Relaxed structures: P63/mmc Ti2GaC(0001) on P63/mmc Ti3Al(0001)

13 cells of Ti2GaC(0001) on 4 of Ti3Al(0001), with [52-70] along [11-20]; the film is strained by +3.9% and +3.9% in the plane and −1.8% along its normal. The learned potential PET-MAD placed the film on the substrate, for up to three pairs of terminations. DFT then relaxed up to 6 Å on each side of the interface, with the rest of the substrate held and the rest of the film rigid, and the same atoms of each slab alone.

The interface (20 Al, 26 C, 26 Ga and 112 Ti atoms), relaxed in r2SCAN+rVV10:
184
Lattice="11.4809 0 0 -5.7405 9.9428 0 0 0 35.84" pbc="T T F"
Al -0.004 3.312 6.654
Al 5.736 3.312 6.654
Al -2.874 8.283 6.654
Al 2.866 8.283 6.654
Ti 1.517 0.874 6.761
Ti 4.214 0.877 6.754
Ti 7.257 0.874 6.761
Ti 9.955 0.877 6.754
Ti 2.867 3.208 6.758
Ti 8.607 3.208 6.758
Ti -1.353 5.845 6.761
Ti 1.344 5.848 6.754
Ti 4.387 5.845 6.761
Ti 7.085 5.848 6.754
Ti -0.003 8.179 6.758
Ti 5.737 8.179 6.758
Ti 0.002 1.684 8.983
Al 2.871 1.658 9.04
Ti 5.742 1.684 8.983
Al 8.611 1.658 9.04
Ti -1.413 4.133 8.985
Ti 1.416 4.131 8.982
Ti 4.328 4.133 8.985
Ti 7.156 4.131 8.982
Al 0.001 6.63 9.04
Al 5.741 6.63 9.04
Ti -2.869 6.656 8.983
Ti 2.872 6.656 8.983
Ti -4.283 9.104 8.985
Ti -1.455 9.103 8.982
Ti 1.457 9.104 8.985
Ti 4.286 9.103 8.982
Ti 1.465 0.846 11.325
Ti 4.276 0.846 11.325
Ti 7.205 0.846 11.325
Ti 10.016 0.846 11.325
Al 0 3.314 11.325
Ti 2.87 3.28 11.325
Al 5.741 3.314 11.325
Ti 8.611 3.28 11.325
Ti -1.405 5.817 11.325
Ti 1.405 5.817 11.325
Ti 4.335 5.817 11.325
Ti 7.146 5.817 11.325
Al -2.87 8.286 11.325
Ti 0 8.251 11.325
Al 2.87 8.286 11.325
Ti 5.741 8.251 11.325
Al 2.892 1.636 13.602
Ti 0.038 1.69 13.638
Al 8.619 1.686 13.602
Ti -1.342 4.118 13.642
Ti 1.46 4.161 13.648
Ti -2.869 6.597 13.647
Al 0 6.629 13.634
Al 5.711 6.621 13.603
Ti 2.844 6.72 13.641
Ti -1.503 9.046 13.641
Ti -4.295 9.066 13.637
Ti 1.409 9.129 13.649
Ti 4.258 9.134 13.637
Ti 5.734 1.699 13.654
Ti 4.346 4.127 13.655
Ti 7.14 4.117 13.654
Ti 1.533 0.728 15.815
Ti 10.085 0.965 15.815
Ti 5.608 8.254 15.815
Ti 4.32 0.723 15.881
Ti 7.244 0.97 15.896
Ti 2.958 3.184 15.896
Ti 8.69 3.381 15.88
Ti 4.207 5.836 15.882
Ti 7.018 5.786 15.897
Ti -0.049 8.262 15.947
Al 0.187 3.281 15.957
Ti -1.387 5.769 15.951
Ti 1.439 5.861 15.951
Al -2.995 8.14 15.959
Al 2.81 8.466 15.958
Al 5.739 3.314 16.063
Ti 9.696 0.488 18.423
Ti 1.316 1.3 18.424
Ti 4.402 2.043 18.396
Ti 7.508 2.787 18.395
Ti -0.927 3.608 18.419
Ti 2.173 4.366 18.411
Ti 5.312 5.107 18.396
Ti -3.048 5.874 18.41
Ti -0.002 6.626 18.42
Ti 3.076 7.336 18.419
Ti 6.211 8.15 18.426
Ti -2.154 8.938 18.421
Ti 0.875 9.64 18.41
C 4.861 0.26 19.542
C 7.934 1.005 19.525
C -0.464 1.791 19.521
C 2.645 2.567 19.524
C 5.74 3.312 19.511
C 8.823 4.078 19.544
C 3.535 5.601 19.543
C 6.64 6.367 19.524
C 4.42 8.643 19.521
C -3.957 9.446 19.523
C 0.426 4.846 19.562
C -1.757 7.148 19.562
C 1.329 7.887 19.562
Ti 3.087 0.776 20.643
Ti 6.18 1.526 20.633
Ti 9.262 2.284 20.643
Ti 0.868 3.057 20.64
Ti 3.974 3.824 20.633
Ti 7.066 4.586 20.633
Ti 4.869 6.878 20.643
Ti -3.526 7.658 20.642
Ti 2.655 9.164 20.641
Ti 5.739 9.942 20.637
Ti -1.332 5.358 20.665
Ti 1.763 6.11 20.665
Ti -0.433 8.412 20.663
Ga 9.714 0.512 22.797
Ga 1.324 1.276 22.797
Ga 4.415 2.041 22.797
Ga 7.506 2.806 22.797
Ga -0.884 3.571 22.797
Ga 2.207 4.336 22.797
Ga 5.298 5.101 22.797
Ga -3.092 5.865 22.797
Ga -0.001 6.63 22.797
Ga 3.09 7.395 22.797
Ga 6.181 8.16 22.797
Ga -2.209 8.925 22.797
Ga 0.882 9.69 22.797
Ti 3.09 0.762 24.922
Ti 6.181 1.527 24.922
Ti 9.272 2.292 24.922
Ti 0.882 3.057 24.922
Ti 3.973 3.821 24.922
Ti 7.064 4.586 24.922
Ti -1.326 5.351 24.922
Ti 1.765 6.116 24.922
Ti 4.856 6.881 24.922
Ti -3.534 7.646 24.922
Ti -0.443 8.41 24.922
Ti 2.648 9.175 24.922
Ti 5.739 9.94 24.922
C 4.856 0.252 26.041
C 7.947 1.017 26.041
C -0.443 1.782 26.041
C 2.648 2.547 26.041
C 5.739 3.312 26.041
C 8.83 4.077 26.041
C 0.441 4.841 26.041
C 3.532 5.606 26.041
C 6.623 6.371 26.041
C -1.767 7.136 26.041
C 1.324 7.901 26.041
C 4.415 8.666 26.041
C -3.975 9.43 26.041
Ti 9.713 0.507 27.164
Ti 1.323 1.272 27.164
Ti 4.415 2.037 27.164
Ti 7.505 2.802 27.164
Ti -0.884 3.566 27.164
Ti 2.207 4.331 27.164
Ti 5.298 5.096 27.164
Ti -3.092 5.861 27.164
Ti -0.001 6.626 27.164
Ti 3.09 7.391 27.164
Ti 6.181 8.155 27.164
Ti -2.209 8.92 27.164
Ti 0.882 9.685 27.164
Ga 0 0.001 29.241
Ga 3.091 0.766 29.241
Ga 6.182 1.531 29.241
Ga 9.273 2.296 29.241
Ga 0.883 3.06 29.241
Ga 3.974 3.825 29.241
Ga 7.065 4.59 29.241
Ga -1.325 5.355 29.241
Ga 1.766 6.12 29.241
Ga 4.858 6.885 29.241
Ga -3.532 7.649 29.241
Ga -0.441 8.414 29.241
Ga 2.65 9.179 29.241

The strained slab of P63/mmc Ti2GaC(0001) alone (26 C, 26 Ga and 52 Ti atoms), relaxed in r2SCAN+rVV10:
104
Lattice="11.4809 0 0 -5.7405 9.9428 0 0 0 24" pbc="T T F"
Ti 9.716 0.504 6.609
Ti 1.326 1.269 6.609
Ti 4.417 2.034 6.609
Ti 7.508 2.799 6.609
Ti -0.882 3.564 6.609
Ti 2.209 4.329 6.609
Ti 5.3 5.093 6.609
Ti -3.09 5.858 6.609
Ti 0.001 6.623 6.609
Ti 3.092 7.388 6.609
Ti 6.183 8.153 6.609
Ti -2.207 8.918 6.609
Ti 0.884 9.682 6.609
C 4.856 0.249 7.635
C 7.947 1.013 7.635
C -0.443 1.778 7.635
C 2.648 2.543 7.635
C 5.739 3.308 7.635
C 8.83 4.073 7.635
C 0.44 4.838 7.635
C 3.532 5.602 7.635
C 6.622 6.367 7.635
C -1.767 7.132 7.635
C 1.324 7.897 7.635
C 4.415 8.662 7.635
C -3.975 9.427 7.635
Ti 3.093 0.758 8.8
Ti 6.184 1.523 8.8
Ti 9.275 2.288 8.8
Ti 0.885 3.053 8.8
Ti 3.976 3.818 8.8
Ti 7.067 4.582 8.8
Ti -1.323 5.347 8.8
Ti 1.768 6.112 8.8
Ti 4.859 6.877 8.8
Ti -3.531 7.642 8.8
Ti -0.44 8.407 8.8
Ti 2.651 9.171 8.8
Ti 5.742 9.936 8.8
Ga 9.712 0.507 10.93
Ga 1.322 1.272 10.93
Ga 4.413 2.037 10.93
Ga 7.504 2.802 10.93
Ga -0.886 3.566 10.93
Ga 2.205 4.331 10.93
Ga 5.296 5.096 10.93
Ga -3.094 5.861 10.93
Ga -0.003 6.626 10.93
Ga 3.088 7.391 10.93
Ga 6.179 8.155 10.93
Ga -2.211 8.92 10.93
Ga 0.88 9.685 10.93
Ti 3.088 0.757 13.055
Ti 6.179 1.522 13.055
Ti 9.27 2.287 13.055
Ti 0.88 3.052 13.055
Ti 3.971 3.817 13.055
Ti 7.062 4.582 13.055
Ti -1.328 5.346 13.055
Ti 1.763 6.111 13.055
Ti 4.854 6.876 13.055
Ti -3.536 7.641 13.055
Ti -0.445 8.406 13.055
Ti 2.646 9.171 13.055
Ti 5.738 9.935 13.055
C 4.854 0.248 14.174
C 7.945 1.013 14.174
C -0.445 1.778 14.174
C 2.647 2.542 14.174
C 5.738 3.307 14.174
C 8.829 4.072 14.174
C 0.439 4.837 14.174
C 3.53 5.602 14.174
C 6.621 6.367 14.174
C -1.769 7.131 14.174
C 1.322 7.896 14.174
C 4.413 8.661 14.174
C -3.977 9.426 14.174
Ti 9.712 0.502 15.297
Ti 1.322 1.267 15.297
Ti 4.413 2.032 15.297
Ti 7.504 2.797 15.297
Ti -0.886 3.562 15.297
Ti 2.205 4.327 15.297
Ti 5.296 5.091 15.297
Ti -3.094 5.856 15.297
Ti -0.003 6.621 15.297
Ti 3.088 7.386 15.297
Ti 6.179 8.151 15.297
Ti -2.211 8.915 15.297
Ti 0.88 9.68 15.297
Ga 3.089 0.761 17.374
Ga 6.181 1.526 17.374
Ga 9.272 2.291 17.374
Ga 0.882 3.056 17.374
Ga 3.973 3.821 17.374
Ga 7.064 4.585 17.374
Ga -1.326 5.35 17.374
Ga 1.765 6.115 17.374
Ga 4.856 6.88 17.374
Ga -3.534 7.645 17.374
Ga -0.443 8.41 17.374
Ga 2.648 9.175 17.374
Ga 5.739 9.939 17.374

The interface (20 Al, 26 C, 26 Ga and 112 Ti atoms), relaxed in r2SCAN+rVV10:
184
Lattice="11.4809 0 0 -5.7405 9.9428 0 0 0 35.84" pbc="T T F"
Al -0.004 3.312 6.799
Al 5.736 3.312 6.799
Al -2.874 8.283 6.799
Al 2.866 8.283 6.799
Ti 1.517 0.874 6.905
Ti 4.214 0.877 6.898
Ti 7.257 0.874 6.905
Ti 9.955 0.877 6.898
Ti 2.867 3.208 6.902
Ti 8.607 3.208 6.902
Ti -1.353 5.845 6.905
Ti 1.344 5.848 6.898
Ti 4.387 5.845 6.905
Ti 7.085 5.848 6.898
Ti -0.003 8.179 6.902
Ti 5.737 8.179 6.902
Ti 0.002 1.684 9.128
Ti 5.742 1.684 9.128
Ti -1.413 4.133 9.13
Ti 1.416 4.131 9.127
Ti 4.328 4.133 9.13
Ti 7.156 4.131 9.127
Ti -2.869 6.656 9.128
Ti 2.872 6.656 9.128
Ti -4.283 9.104 9.13
Ti -1.455 9.103 9.127
Ti 1.457 9.104 9.13
Ti 4.286 9.103 9.127
Al 2.871 1.658 9.184
Al 8.611 1.658 9.184
Al 0.001 6.63 9.184
Al 5.741 6.63 9.184
Ti 1.465 0.846 11.469
Ti 4.276 0.846 11.469
Ti 7.205 0.846 11.469
Ti 10.016 0.846 11.469
Al 0 3.314 11.469
Ti 2.87 3.28 11.469
Al 5.741 3.314 11.469
Ti 8.611 3.28 11.469
Ti -1.405 5.817 11.469
Ti 1.405 5.817 11.469
Ti 4.335 5.817 11.469
Ti 7.146 5.817 11.469
Al -2.87 8.286 11.469
Ti 0 8.251 11.469
Al 2.87 8.286 11.469
Ti 5.741 8.251 11.469
Ti 0.06 1.665 13.816
Al 2.895 1.657 13.776
Ti 5.745 1.716 13.804
Al 8.601 1.668 13.765
Ti -1.397 4.083 13.784
Ti 1.418 4.136 13.782
Ti 4.318 4.161 13.803
Ti 7.129 4.179 13.825
Ti -2.935 6.617 13.781
Al -0.004 6.613 13.768
Ti 2.861 6.67 13.794
Al 5.728 6.65 13.779
Ti -1.414 9.06 13.767
Ti 1.429 9.086 13.813
Ti 4.248 9.124 13.789
Ti -4.259 9.158 13.76
Al -2.849 8.241 15.897
Ti 4.325 0.7 16.012
Ti 7.213 0.817 16.041
Ti 10.039 0.938 16.026
Al 0.003 3.305 16.027
Ti 8.535 3.315 16.035
Ti -1.494 5.752 15.971
Al 2.891 8.351 16.041
Ti 5.802 8.417 15.963
Ti 1.578 0.874 16.134
Ti 2.893 3.268 16.053
Al 5.721 3.29 16.058
Ti 1.422 5.782 16.06
Ti 4.3 5.893 16.071
Ti 0.035 8.131 16.116
Ti 7.004 5.865 16.16
Ga 1.402 3.84 18.243
Ga -2.98 9.151 18.23
Ga 8.758 0.085 18.274
Ga -0.015 0.179 18.264
Ga 3.654 1.858 18.28
Ga 7.017 2.408 18.291
Ga -1.483 2.798 18.259
Ga 4.918 4.481 18.282
Ga 8.531 5.079 18.259
Ga -0.34 6.301 18.262
Ga 2.402 7.055 18.267
Ga 5.353 7.296 18.263
Ga 0.106 9.763 18.296
Ti 1.963 2.104 20.397
Ti 5.098 2.85 20.444
Ti -0.243 4.389 20.395
Ti 2.873 5.16 20.351
Ti 5.975 5.883 20.426
Ti -2.395 6.696 20.372
Ti 0.681 7.497 20.418
Ti 3.763 8.235 20.413
Ti -4.653 8.962 20.417
Ti -1.545 9.791 20.435
Ti 7.28 0.589 20.481
Ti 10.356 1.306 20.462
Ti 8.19 3.601 20.46
C 2.415 0.318 21.532
C 0.217 2.608 21.526
C 3.297 3.376 21.505
C -1.976 4.918 21.543
C 1.115 5.674 21.498
C 4.2 6.417 21.51
C 7.305 7.182 21.495
C -1.098 7.977 21.509
C 5.517 1.088 21.585
C 8.618 1.837 21.589
C 6.416 4.129 21.555
C 1.996 8.733 21.553
C 5.082 9.474 21.572
Ti 0.665 0.82 22.645
Ti 3.736 1.599 22.648
Ti 1.548 3.894 22.62
Ti 4.626 4.645 22.634
Ti 7.75 5.419 22.638
Ti -0.647 6.182 22.625
Ti 2.442 6.929 22.626
Ti 5.528 7.686 22.636
Ti -2.866 8.466 22.624
Ti 9.059 0.042 22.675
Ti 6.849 2.36 22.682
Ti -1.527 3.128 22.659
Ti 0.217 9.235 22.662
Ga 7.29 0.569 24.8
Ga 10.381 1.333 24.8
Ga 1.991 2.098 24.8
Ga 5.082 2.863 24.8
Ga 8.173 3.628 24.8
Ga -0.217 4.393 24.8
Ga 2.874 5.158 24.8
Ga 5.965 5.923 24.8
Ga -2.425 6.687 24.8
Ga 0.667 7.452 24.8
Ga 3.758 8.217 24.8
Ga -4.632 8.982 24.8
Ga -1.541 9.747 24.8
Ti 9.056 0.06 26.929
Ti 0.666 0.825 26.929
Ti 3.757 1.59 26.929
Ti 6.848 2.355 26.929
Ti -1.542 3.119 26.929
Ti 1.549 3.884 26.929
Ti 4.64 4.649 26.929
Ti 7.731 5.414 26.929
Ti -0.659 6.179 26.929
Ti 2.432 6.944 26.929
Ti 5.523 7.708 26.929
Ti -2.867 8.473 26.929
Ti 0.224 9.238 26.929
C 2.432 0.315 28.072
C 5.523 1.08 28.072
C 8.614 1.845 28.072
C 0.224 2.61 28.072
C 3.315 3.374 28.072
C 6.406 4.139 28.072
C -1.984 4.904 28.072
C 1.107 5.669 28.072
C 4.199 6.434 28.072
C 7.29 7.199 28.072
C -1.1 7.963 28.072
C 1.991 8.728 28.072
C 5.082 9.493 28.072
Ti 7.288 0.571 29.103
Ti 10.38 1.336 29.103
Ti 1.99 2.1 29.103
Ti 5.081 2.865 29.103
Ti 8.172 3.63 29.103
Ti -0.218 4.395 29.103
Ti 2.873 5.16 29.103
Ti 5.964 5.925 29.103
Ti -2.426 6.689 29.103
Ti 0.665 7.454 29.103
Ti 3.756 8.219 29.103
Ti -4.634 8.984 29.103
Ti -1.543 9.749 29.103

The strained slab of P63/mmc Ti2GaC(0001) alone (26 C, 26 Ga and 52 Ti atoms), relaxed in r2SCAN+rVV10:
104
Lattice="11.4809 0 0 -5.7405 9.9428 0 0 0 24" pbc="T T F"
Ga 9.162 0.2 6.585
Ga 0.416 0.618 6.639
Ga 3.559 2.483 6.568
Ga 6.846 2.62 6.639
Ga 1.411 3.933 6.577
Ga 4.754 4.835 6.607
Ga 7.733 5.253 6.587
Ga -0.305 6.053 6.627
Ga 2.595 6.75 6.599
Ga 5.285 7.685 6.602
Ga -3.555 7.841 6.564
Ga 1.114 8.954 6.576
Ga -1.539 3.099 6.671
Ti 7.305 0.598 8.685
Ti 1.957 2.099 8.679
Ti 5.079 2.898 8.718
Ti 8.187 3.64 8.746
Ti -0.215 4.375 8.741
Ti 2.876 5.128 8.735
Ti 5.979 5.942 8.738
Ti -2.413 6.658 8.673
Ti 0.699 7.442 8.726
Ti 3.726 8.229 8.734
Ti -4.663 8.956 8.723
Ti -1.544 9.748 8.663
Ti 10.365 1.338 8.751
C 2.445 0.303 9.778
C 5.511 1.072 9.78
C -1.098 7.975 9.777
C 8.611 1.847 9.873
C 0.225 2.6 9.867
C 3.311 3.365 9.861
C 6.41 4.147 9.871
C -1.975 4.904 9.864
C 1.115 5.659 9.871
C 4.197 6.431 9.858
C 7.3 7.192 9.862
C 1.991 8.735 9.867
C 5.073 9.487 9.874
Ti 0.686 0.812 10.941
Ti 3.756 1.574 10.914
Ti 6.836 2.344 10.941
Ti -0.655 6.192 10.937
Ti -2.85 8.471 10.912
Ti 0.219 9.245 10.915
Ti 9.048 0.059 10.961
Ti -1.538 3.117 10.973
Ti 1.555 3.868 10.957
Ti 4.644 4.646 10.959
Ti 7.744 5.42 10.957
Ti 2.434 6.936 10.959
Ti 5.523 7.705 10.959
Ga 7.291 0.567 13.102
Ga 10.382 1.332 13.102
Ga 1.992 2.096 13.102
Ga 5.083 2.861 13.102
Ga 8.174 3.626 13.102
Ga -0.216 4.391 13.102
Ga 2.875 5.156 13.102
Ga 5.966 5.921 13.102
Ga -2.424 6.685 13.102
Ga 0.667 7.45 13.102
Ga 3.758 8.215 13.102
Ga -4.632 8.98 13.102
Ga -1.541 9.745 13.102
Ti 9.057 0.058 15.231
Ti 0.667 0.823 15.231
Ti 3.758 1.588 15.231
Ti 6.849 2.353 15.231
Ti -1.541 3.118 15.231
Ti 1.55 3.882 15.231
Ti 4.641 4.647 15.231
Ti 7.732 5.412 15.231
Ti -0.658 6.177 15.231
Ti 2.433 6.942 15.231
Ti 5.524 7.707 15.231
Ti -2.866 8.471 15.231
Ti 0.225 9.236 15.231
C 2.433 0.313 16.373
C 5.524 1.078 16.373
C 8.615 1.843 16.373
C 0.225 2.608 16.373
C 3.316 3.373 16.373
C 6.407 4.137 16.373
C -1.983 4.902 16.373
C 1.108 5.667 16.373
C 4.199 6.432 16.373
C 7.291 7.197 16.373
C -1.099 7.961 16.373
C 1.992 8.726 16.373
C 5.083 9.491 16.373
Ti 7.289 0.569 17.405
Ti 10.38 1.334 17.405
Ti 1.99 2.099 17.405
Ti 5.082 2.863 17.405
Ti 8.172 3.628 17.405
Ti -0.217 4.393 17.405
Ti 2.874 5.158 17.405
Ti 5.965 5.923 17.405
Ti -2.425 6.688 17.405
Ti 0.666 7.452 17.405
Ti 3.757 8.217 17.405
Ti -4.633 8.982 17.405
Ti -1.542 9.747 17.405
